Relaxed structures: Si0.71875Ge0.28125/Si on Si0.71875Ge0.28125(001)

Each layer is strained to the substrate's lattice, and an alloy is one quasirandom cell.

A superlattice of the two layers (Ge11Si85), relaxed in r2SCAN:
96
Lattice="7.7683 0 0 0 7.7683 0 0 0 32.5969" pbc="T T T"
Si 0.005 0.006 0.699
Ge 3.879 0.005 0.699
Si 0 3.878 0.684
Si 3.884 3.879 0.685
Si 1.941 3.882 2.032
Si 5.828 3.859 2.029
Si 1.917 0.002 2.082
Si 5.851 0.026 2.058
Si 5.831 1.949 3.417
Si 1.938 1.961 3.406
Si 1.936 5.807 3.402
Ge 5.833 5.82 3.413
Si 0.007 1.972 4.764
Si 3.878 1.968 4.756
Si 0.031 5.797 4.782
Si 3.854 5.8 4.766
Ge 0.042 0.004 6.141
Si 3.895 3.887 6.13
Si 7.758 3.881 6.14
Ge 3.843 7.766 6.13
Ge 1.944 3.885 7.533
Si 5.826 3.89 7.481
Ge 5.822 7.763 7.532
Si 1.948 7.767 7.583
Si 1.964 1.931 8.917
Ge 5.804 1.983 8.915
Si 1.94 5.837 8.94
Ge 5.83 5.785 8.939
Ge 0.031 1.948 10.319
Si 3.854 1.973 10.296
Si 0.026 5.819 10.323
Si 3.859 5.796 10.302
Ge 3.878 0.003 11.664
Si 0.018 3.906 11.696
Si 3.865 3.882 11.674
Si 0.006 7.746 11.686
Si 5.847 0.019 13.03
Si 5.822 3.865 13.005
Si 1.945 3.888 13.055
Si 1.921 7.764 13.059
Si 1.937 1.942 14.397
Si 5.83 1.947 14.383
Si 1.943 5.826 14.409
Ge 5.824 5.821 14.396
Si 3.886 1.941 15.737
Si 7.766 1.947 15.746
Si 0.022 5.822 15.771
Si 3.862 5.827 15.773
Si 0.001 0.005 17.1
Si 3.882 0.007 17.102
Si 0.003 3.879 17.108
Si 3.881 3.877 17.101
Si 5.826 0.001 18.448
Si 5.824 3.883 18.449
Si 1.941 0.007 18.452
Si 1.943 3.877 18.455
Si 1.942 1.941 19.807
Si 5.826 1.942 19.798
Si 1.942 5.827 19.794
Si 5.825 5.826 19.795
Si 3.886 1.941 21.149
Si 7.766 1.942 21.149
Si 0 5.826 21.144
Si 3.884 5.827 21.144
Si 3.884 3.885 22.494
Si 7.767 3.885 22.494
Si 3.884 7.767 22.494
Si 7.767 7.767 22.495
Si 1.942 0 23.842
Si 1.942 3.884 23.842
Si 5.826 3.885 23.843
Si 5.825 7.767 23.842
Si 1.943 1.942 25.19
Si 5.825 1.941 25.19
Si 1.943 5.827 25.19
Si 5.825 5.827 25.19
Si 0 1.94 26.537
Si 3.884 1.942 26.54
Si -0.001 5.828 26.535
Si 3.884 5.826 26.539
Si 3.885 3.885 27.889
Si 7.767 3.885 27.879
Si 0 7.767 27.887
Si 3.884 7.767 27.888
Si 5.826 -0.001 29.237
Si 1.936 3.887 29.229
Si 5.832 3.885 29.233
Si 1.942 7.766 29.235
Si 1.938 1.945 30.574
Si 5.83 1.943 30.582
Si 1.938 5.823 30.586
Si 5.831 5.825 30.585
Si 0.005 1.94 31.933
Si 3.88 1.964 31.912
Si 3.885 5.804 31.922
Si 7.767 5.828 31.944
